Relaxed structures from a DFT study of the aqueous equilibrium [Zn(H2O)6]²⁺ + C2H2N3⁻ ⇌ [Zn(C2H2N3)(H2O)5]⁺ + H2O; ligand, in any protonation state: 1,2,3-triazole

They can include metastable forms and fragments. Learned potentials proposed many of the starting structures.

A dissolved species (2 C, 12 H, 3 N, 5 O and 1 Zn atoms, charge +1, singlet), relaxed in B3LYP-D4 in a continuum of water:
23
pbc="F F F"
Zn -0.403 -0.792 -0.089
C 1.639 2.605 1.07
C 1.217 3.004 -0.202
N 0.513 1.987 -0.732
N 0.511 1.019 0.178
N 1.18 1.356 1.275
H 2.228 3.134 1.817
H 1.38 3.937 -0.739
O -2.355 -0.185 0.641
O 0.273 -1.189 1.951
O -1.339 -2.664 -0.324
O 1.355 -1.814 -0.862
O -0.881 -0.011 -2.074
H -2.397 0.763 0.845
H -2.618 -0.632 1.462
H 0.914 -1.913 2.033
H 0.785 -0.359 2.107
H -0.87 -3.294 -0.894
H -2.25 -2.634 -0.662
H 2.159 -1.275 -0.785
H 1.299 -2.049 -1.803
H -0.512 0.899 -1.97
H -1.829 0.106 -2.244

A dissolved species (2 C, 10 H, 3 N, 4 O and 1 Zn atoms, charge +1, singlet), relaxed in B3LYP-D4 in a continuum of water:
20
pbc="F F F"
Zn 0.514 -0.226 -0.711
C -1.889 0.092 2.57
C -1.655 1.449 2.311
N -0.861 1.524 1.229
N -0.626 0.27 0.854
N -1.23 -0.618 1.639
H -2.478 -0.385 3.351
H -2.008 2.337 2.832
O 0.892 1.894 -0.897
O -0.165 -0.396 -2.634
O -0.047 -2.265 -0.266
O 2.519 -0.63 -0.604
H 0.278 2.236 -0.204
H 0.62 2.313 -1.729
H -0.114 -1.286 -3.022
H 0.234 0.204 -3.287
H -0.554 -2.121 0.569
H 0.671 -2.878 -0.041
H 2.799 -1.514 -0.894
H 3.1 -0.001 -1.064

A dissolved species (2 C, 10 H, 3 N, 4 O and 1 Zn atoms, charge +1, singlet), relaxed in B3LYP-D4 in a continuum of water:
20
pbc="F F F"
Zn 0.944 -0.477 -0.526
C -0.646 0.973 1.735
C -1.946 1.006 2.199
N -2.608 0.158 1.381
N -1.819 -0.379 0.47
N -0.623 0.115 0.681
H 0.242 1.492 2.082
H -2.43 1.542 3.011
O -0.514 -1.789 -1.596
O 2.203 1.126 0.29
O 2.316 -1.775 -0.243
O 0.818 0.687 -2.27
H -3.6 -0.091 1.402
H -1.36 -1.675 -1.122
H -0.291 -2.729 -1.503
H 1.95 2.034 0.059
H 3.134 1.046 0.026
H 2.014 -2.652 -0.519
H 1.614 1.201 -2.483
H 0.601 0.187 -3.074

A dissolved species (2 C, 8 H, 3 N, 3 O and 1 Zn atoms, charge +1, singlet), relaxed in B3LYP-D4 in a continuum of water:
17
pbc="F F F"
Zn 0.035 -0.894 -1.034
C 1.318 1.516 0.356
C 1.042 2.342 1.426
N -0.133 1.873 1.907
N -0.587 0.841 1.222
N 0.295 0.621 0.276
H 2.155 1.505 -0.336
H 1.564 3.188 1.865
O -0.132 -2.482 0.296
O -1.926 -0.616 -1.628
O 1.048 -1.3 -2.568
H -0.67 2.225 2.703
H -0.386 -3.335 -0.093
H -0.739 -2.342 1.043
H -2.563 -0.454 -0.912
H -2.312 -1.329 -2.166
H 1.99 -1.359 -2.357

A dissolved species with 12 outer waters (2 C, 36 H, 3 N, 17 O and 1 Zn atoms, charge +1, singlet), relaxed in B3LYP-D4 in a continuum of water:
59
pbc="F F F"
Zn -0.167 0.031 0.096
C 1.894 3.657 0.785
C 1.402 3.82 -0.509
N 0.69 2.716 -0.808
N 0.745 1.916 0.247
N 1.462 2.46 1.228
H 2.508 4.312 1.401
H 1.516 4.643 -1.212
O -1.824 0.683 1.394
O 0.608 -0.951 1.885
O -1.24 -1.765 -0.241
O 1.515 -0.696 -1.007
O -1.022 0.862 -1.757
H -1.418 1.219 2.125
H -2.165 -0.137 1.827
H 1.273 -0.418 2.393
H -0.106 -1.161 2.506
H -0.69 -2.551 -0.487
H -1.964 -1.703 -0.925
H 2.284 -0.077 -1.106
H 1.386 -1.183 -1.864
H -0.533 1.723 -1.749
H -1.99 1.069 -1.732
O 2.42 -2.725 0.592
H 2.2 -2.01 -0.054
H 1.859 -2.461 1.346
O -1.147 -0.861 -3.886
H -1.015 -0.129 -3.235
H -1.24 -0.44 -4.753
O -3.728 1.137 -1.753
H -4.156 1.67 -2.44
H -3.994 1.534 -0.882
O 3.764 0.796 -0.977
H 3.623 1.723 -0.733
H 4.068 0.35 -0.147
O 1.072 -2.293 -3.13
H 0.26 -1.877 -3.502
H 0.754 -2.995 -2.525
O -4.082 2.11 0.731
H -4.825 1.746 1.237
H -3.288 1.608 1.039
O -3.189 -1.581 -2.098
H -3.529 -0.671 -1.949
H -2.599 -1.472 -2.875
O -0.587 2.211 3.276
H 0.227 2.362 2.751
H -0.296 1.68 4.034
O 4.395 -0.644 1.295
H 3.9 -1.463 1.09
H 3.828 -0.192 1.96
O 0.36 -3.88 -0.909
H 0.075 -4.789 -0.736
H 1.136 -3.714 -0.325
O 2.539 0.61 2.923
H 2.583 0.888 3.85
H 2.195 1.391 2.403
O -2.39 -1.853 2.258
H -2.059 -2.052 1.351
H -3.301 -2.182 2.281
